Relaxed point defects in Cd4HgTe5 (I-4)

Each is one defect in a periodic cell, named by the atoms that it adds and removes. Nearby atoms may have rearranged, and its site needn't be the most stable one. Unless it was free, the lattice is the bulk crystal's, which may come from another functional.

One interstitial Hg atom (Cd40Hg11Te50, charge +2), relaxed in r2SCAN+rVV10:
101
Lattice="-10.3063 10.3063 6.5196 5.1531 15.4594 3.2598 -10.3063 0 -13.0391" pbc="T T T"
Cd -9.11 3.182 -9.924
Cd -11.332 7.247 -9.787
Cd -7.219 9.273 -9.791
Te -13.407 6.212 -8.183
Te -9.268 8.238 -8.165
Te -5.156 10.286 -8.159
Te -11.31 12.344 -8.174
Te -7.192 14.392 -8.177
Te -7.2 4.12 -8.122
Cd -12.537 14.335 -6.658
Cd -8.226 16.482 -6.64
Cd -6.148 2.038 -6.537
Cd -8.238 6.204 -6.526
Cd -4.151 8.229 -6.543
Cd -14.401 8.262 -6.538
Hg -10.304 10.279 -6.518
Cd -16.48 12.346 -6.525
Cd -6.181 12.34 -6.542
Te -4.123 3.074 -4.882
Te -10.272 5.154 -4.874
Te -6.182 7.209 -4.892
Te -12.368 9.273 -4.89
Te -18.551 11.311 -4.914
Te -8.219 11.301 -4.904
Te -4.081 13.321 -4.94
Te -14.447 13.377 -4.864
Te -10.342 15.425 -4.927
Te -16.506 17.526 -4.904
Te -6.123 17.532 -4.919
Te -12.374 19.602 -4.915
Cd -3.084 1.024 -3.257
Hg -5.145 5.15 -3.266
Cd -11.323 7.227 -3.282
Cd -7.22 9.245 -3.252
Cd -13.394 11.317 -3.255
Cd -9.292 13.279 -3.253
Hg -4.926 15.383 -3.274
Hg -15.48 15.483 -3.28
Cd -11.458 17.56 -3.251
Cd -7.181 19.708 -3.257
Cd -13.429 21.625 -3.267
Cd -3.076 11.31 -3.232
Hg -8.278 16.591 -3.213
Te -1.016 12.358 -1.651
Te -11.352 22.705 -1.685
Te -1.032 2.07 -1.641
Te -7.199 4.125 -1.617
Te -3.092 6.189 -1.632
Te -9.273 8.219 -1.63
Te -15.446 10.28 -1.632
Te -5.155 10.295 -1.641
Te -11.355 12.352 -1.614
Te -7.174 14.397 -1.611
Te -13.415 16.455 -1.604
Te -3.032 16.51 -1.585
Te -9.32 18.642 -1.554
Cd -2.07 4.119 -0.024
Cd -8.243 6.172 0.01
Cd -4.111 8.243 -0.006
Hg -10.316 10.268 -0.005
Hg 0.003 10.318 0.012
Cd -12.377 14.402 0.026
Cd -2.027 14.394 -0.002
Cd -4.1 18.565 0.028
Cd -12.344 24.751 -0.008
Cd -6.115 12.233 0.129
Cd -8.246 16.492 0.127
Hg -10.5 20.986 0.308
Te -0.03 5.181 1.611
Te -6.191 7.244 1.608
Te -2.067 9.281 1.618
Te -8.271 11.33 1.649
Te 2.076 11.331 1.623
Te -4.091 13.412 1.648
Te 0.011 15.452 1.623
Te -12.363 9.266 1.65
Te -10.327 15.439 1.655
Te -6.155 17.531 1.65
Te -12.409 19.52 1.661
Te -8.184 21.642 1.666
Hg -5.167 5.189 3.22
Cd 1.044 13.392 3.228
Cd -1.013 17.511 3.233
Cd -7.209 9.275 3.269
Cd -3.085 11.323 3.259
Cd -9.257 13.4 3.285
Hg -5.16 15.453 3.29
Cd -11.308 17.497 3.304
Cd -7.212 19.55 3.304
Cd -9.25 23.706 3.277
Te -5.145 10.304 4.883
Te -7.209 14.418 4.915
Te -3.081 16.525 4.883
Te -9.274 18.55 4.907
Te 1.023 18.57 4.87
Te -5.15 20.612 4.89
Hg -10.311 10.3 6.466
Cd -8.25 16.485 6.514
Cd -4.142 18.559 6.523
Cd -6.175 22.665 6.519
Te -4.109 23.687 8.138

Te in place of one Cd atom (Cd39Hg10Te51, charge +2), relaxed in r2SCAN+rVV10:
100
Lattice="-10.3063 10.3063 6.5196 5.1531 15.4594 3.2598 -10.3063 0 -13.0391" pbc="T T T"
Te -9.271 3.06 -9.779
Cd -7.216 9.299 -9.784
Cd -11.375 7.288 -9.721
Te -13.411 6.175 -8.156
Te -9.268 8.253 -8.16
Te -5.156 10.299 -8.156
Te -11.346 12.362 -8.158
Te -7.103 4.177 -8.093
Te -7.242 14.395 -8.139
Cd -16.421 12.403 -6.585
Cd -8.303 16.458 -6.57
Cd -6.145 1.973 -6.48
Cd -8.292 6.259 -6.46
Cd -14.419 8.242 -6.516
Cd -4.121 8.26 -6.523
Hg -10.313 10.319 -6.512
Cd -6.193 12.334 -6.523
Cd -12.35 14.429 -6.539
Te -18.561 11.231 -4.997
Te -4.12 3.102 -4.901
Te -10.303 5.147 -4.869
Te -6.176 7.221 -4.895
Te -12.365 9.258 -4.895
Te -8.238 11.323 -4.89
Te -14.403 13.369 -4.904
Te -4.121 13.359 -4.907
Te -10.306 15.453 -4.88
Te -16.496 17.549 -4.907
Te -12.386 19.574 -4.89
Te -6.233 17.427 -4.786
Hg -15.336 15.519 -3.375
Cd -3.123 1.004 -3.293
Hg -5.173 5.151 -3.252
Cd -13.369 11.317 -3.265
Cd -3.085 11.311 -3.251
Cd -9.281 13.37 -3.276
Cd -11.345 17.525 -3.276
Cd -13.41 21.625 -3.26
Cd -11.34 7.221 -3.25
Cd -7.223 9.272 -3.248
Cd -7.233 19.651 -3.212
Hg -5.057 15.276 -3.099
Te -1.049 2.084 -1.69
Te -11.344 22.669 -1.654
Te -7.215 4.12 -1.616
Te -3.093 6.204 -1.637
Te -9.274 8.23 -1.638
Te -15.442 10.293 -1.649
Te -5.158 10.306 -1.64
Te -11.334 12.363 -1.641
Te -1.041 12.376 -1.645
Te -7.254 14.412 -1.607
Te -13.384 16.494 -1.612
Te -3.065 16.5 -1.582
Te -9.275 18.533 -1.649
Cd -2.166 4.078 -0.066
Cd -8.255 6.185 -0.001
Cd -4.145 8.254 -0.007
Hg -10.313 10.29 -0.015
Hg -0.001 10.327 -0.007
Cd -6.178 12.348 0.005
Cd -12.35 14.411 -0.007
Cd -2.049 14.398 0.029
Cd -8.243 16.502 0.017
Cd -4.126 18.559 0.037
Hg -10.297 20.617 -0.001
Cd -12.336 24.669 0.046
Te -0.05 5.242 1.54
Te -6.194 7.217 1.614
Te -12.381 9.266 1.613
Te -2.073 9.273 1.614
Te -8.247 11.325 1.613
Te 2.066 11.343 1.622
Te -4.124 13.382 1.627
Te -10.309 15.462 1.621
Te 0.005 15.459 1.634
Te -6.192 17.525 1.634
Te -12.367 19.58 1.616
Te -8.24 21.637 1.625
Hg 4.96 15.372 3.096
Cd -7.214 9.275 3.233
Cd -9.26 13.394 3.212
Cd 1.006 13.38 3.243
Hg -5.126 15.467 3.241
Cd -11.34 17.524 3.236
Cd -1.043 17.507 3.249
Cd -3.095 11.334 3.261
Cd -7.212 19.586 3.259
Cd -9.277 23.681 3.253
Te -5.16 10.282 4.883
Te -7.215 14.419 4.861
Te -3.085 16.487 4.895
Te 1.01 18.545 4.897
Te -9.291 18.559 4.874
Te -5.156 20.611 4.879
Cd -8.165 16.524 6.437
Cd -4.115 18.558 6.492
Hg -0.037 20.623 6.514
Cd -6.203 22.665 6.487
Te -4.111 23.67 8.114

One Cd vacancy (Cd39Hg10Te50, charge -2), relaxed in r2SCAN+rVV10:
99
Lattice="-10.3063 10.3063 6.5196 5.1531 15.4594 3.2598 -10.3063 0 -13.0391" pbc="T T T"
Te -10.19 4.895 -11.199
Cd -11.278 7.082 -9.886
Hg -15.404 5.128 -9.763
Cd -7.215 9.218 -9.77
Te -7.508 3.968 -8.335
Te -9.277 8.178 -8.156
Te -13.358 6.185 -8.139
Te -15.484 10.325 -8.107
Te -5.164 10.302 -8.139
Te -11.333 12.363 -8.135
Te -7.187 14.47 -8.143
Cd -6.26 2.184 -6.599
Cd -8.177 6.044 -6.609
Cd -14.43 8.227 -6.53
Cd -4.118 8.236 -6.52
Hg -10.283 10.252 -6.538
Cd -6.172 12.406 -6.525
Cd -12.374 14.421 -6.479
Hg -20.403 10.383 -6.364
Cd -16.591 12.301 -6.389
Cd -8.128 16.545 -6.419
Te -5.947 17.689 -5.121
Te -4.147 3.07 -4.913
Te -10.308 5.134 -4.932
Te -6.199 7.188 -4.919
Te -12.378 9.272 -4.879
Te -8.233 11.336 -4.889
Te -14.454 13.42 -4.865
Te -4.117 13.436 -4.898
Te -10.268 15.465 -4.894
Te -16.499 17.455 -4.854
Te -12.368 19.578 -4.882
Te -18.647 11.612 -4.65
Hg -5.281 15.63 -3.427
Cd -7.167 19.461 -3.36
Hg -5.135 5.146 -3.262
Cd -11.329 7.183 -3.291
Cd -7.217 9.254 -3.276
Cd -13.443 11.343 -3.258
Cd -3.107 11.365 -3.286
Cd -11.339 17.505 -3.258
Cd -13.407 21.641 -3.254
Cd -3.071 1.06 -3.228
Cd -9.272 13.397 -3.245
Hg -15.615 15.361 -3.055
Te -3.119 16.473 -1.683
Te -9.252 18.544 -1.659
Te -1.035 2.054 -1.562
Te -7.229 4.112 -1.634
Te -3.074 6.155 -1.592
Te -9.278 8.231 -1.63
Te -15.501 10.322 -1.625
Te -5.154 10.295 -1.637
Te -11.353 12.37 -1.63
Te -1.041 12.367 -1.629
Te -7.193 14.444 -1.648
Te -13.41 16.475 -1.631
Te -11.361 22.708 -1.627
Cd -4.124 18.528 -0.05
Cd -12.427 24.85 -0.095
Cd -8.24 6.171 0.015
Cd -4.115 8.234 0.004
Hg -10.299 10.314 0.016
Hg -0.012 10.291 0.012
Cd -6.185 12.373 -0.008
Cd -12.373 14.435 0.02
Cd -2.078 14.46 -0.013
Cd -8.254 16.477 -0.001
Hg -10.3 20.621 -0.031
Cd -1.933 4.183 0.114
Te -6.181 7.208 1.647
Te -12.381 9.274 1.648
Te -4.121 13.39 1.642
Te 0.001 15.455 1.636
Te -6.184 17.513 1.631
Te -12.364 19.579 1.634
Te -8.236 21.636 1.644
Te -2.064 9.239 1.664
Te 2.066 11.32 1.66
Te -8.236 11.351 1.657
Te -10.303 15.45 1.653
Cd -9.292 23.725 3.242
Cd -7.214 9.267 3.288
Cd -3.102 11.32 3.286
Cd -9.295 13.391 3.332
Cd 1.06 13.408 3.293
Hg -5.217 15.43 3.315
Cd -11.344 17.519 3.282
Cd -1.015 17.531 3.281
Cd -7.221 19.558 3.288
Te -3.091 16.483 4.9
Te -9.271 18.505 4.93
Te 1.069 18.529 4.891
Te -5.151 20.606 4.922
Te -7.248 14.412 4.976
Cd -4.151 18.516 6.566
Cd -6.183 22.683 6.553
Cd -8.375 16.432 6.663
Te -4.129 23.729 8.187

One Hg vacancy (Cd40Hg9Te50, charge -2), relaxed in r2SCAN+rVV10:
99
Lattice="-10.3063 10.3063 6.5196 5.1531 15.4594 3.2598 -10.3063 0 -13.0391" pbc="T T T"
Te -10.311 5.109 -11.404
Cd -9.191 2.963 -9.883
Cd -11.32 7.182 -9.789
Cd -7.192 9.319 -9.776
Te -6.968 14.556 -8.347
Te -7.226 4.096 -8.165
Te -9.266 8.255 -8.159
Te -11.317 12.392 -8.171
Te -13.401 6.195 -8.14
Te -5.142 10.348 -8.146
Cd -6.261 12.502 -6.632
Cd -8.192 16.341 -6.62
Cd -6.169 2.062 -6.512
Cd -8.243 6.177 -6.543
Cd -14.464 8.263 -6.518
Cd -4.128 8.268 -6.545
Hg -10.303 10.334 -6.515
Cd -12.368 14.416 -6.511
Cd -16.615 12.303 -6.401
Te -18.798 11.216 -5.08
Te -4.118 13.394 -4.959
Te -6.189 17.528 -4.954
Te -4.098 3.058 -4.86
Te -10.304 5.155 -4.891
Te -6.183 7.213 -4.9
Te -12.377 9.282 -4.884
Te -8.215 11.362 -4.903
Te -14.452 13.381 -4.91
Te -10.286 15.457 -4.909
Te -16.503 17.534 -4.892
Te -12.382 19.607 -4.866
Cd -13.469 21.77 -3.371
Hg -5.131 5.146 -3.253
Cd -11.324 7.229 -3.251
Cd -7.219 9.282 -3.263
Cd -3.108 11.365 -3.286
Cd -9.284 13.394 -3.258
Hg -15.462 15.453 -3.269
Hg -5.157 15.457 -3.344
Cd -11.325 17.523 -3.276
Cd -7.206 19.56 -3.287
Cd -13.404 11.355 -3.249
Cd -2.956 1.112 -3.13
Te -7.214 4.117 -1.609
Te -3.077 6.16 -1.591
Te -9.274 8.265 -1.608
Te -15.474 10.305 -1.642
Te -5.154 10.313 -1.621
Te -11.335 12.361 -1.614
Te -1.038 12.375 -1.635
Te -7.209 14.429 -1.631
Te -13.386 16.49 -1.628
Te -3.097 16.482 -1.637
Te -9.266 18.545 -1.62
Te -11.387 22.71 -1.643
Te -0.898 1.8 -1.415
Cd -1.993 3.989 -0.099
Cd -12.414 24.892 -0.095
Cd -8.241 6.189 0.023
Cd -4.13 8.24 0.022
Hg 0.046 10.338 0.036
Cd -6.218 12.364 0.036
Cd -12.371 14.424 0.018
Cd -2.034 14.449 0.028
Cd -8.252 16.47 0.025
Cd -4.112 18.545 0.002
Hg -10.32 20.666 -0.032
Hg -10.316 10.316 0.103
Te -2.053 9.273 1.644
Te 2.097 11.395 1.649
Te -4.117 13.399 1.636
Te 0.045 15.454 1.642
Te -6.183 17.527 1.649
Te -12.367 19.579 1.631
Te -8.237 21.654 1.645
Te -6.205 7.243 1.667
Te -12.382 9.277 1.706
Te -8.244 11.347 1.707
Te -10.31 15.43 1.667
Cd -3.108 11.329 3.289
Hg -5.188 15.436 3.313
Cd -11.346 17.513 3.272
Cd -0.99 17.506 3.269
Cd -7.208 19.593 3.296
Cd -9.257 23.733 3.283
Cd -7.341 9.207 3.382
Cd -9.429 13.341 3.377
Cd 1.153 13.471 3.379
Te -5.185 10.325 4.901
Te -7.246 14.379 4.91
Te -3.08 16.492 4.897
Te -9.272 18.536 4.908
Te 1.073 18.524 4.889
Te -5.153 20.642 4.931
Cd -8.254 16.445 6.533
Cd -4.114 18.553 6.529
Hg 0.001 20.577 6.495
Cd -6.034 22.746 6.633
Te -4.247 23.966 8.357
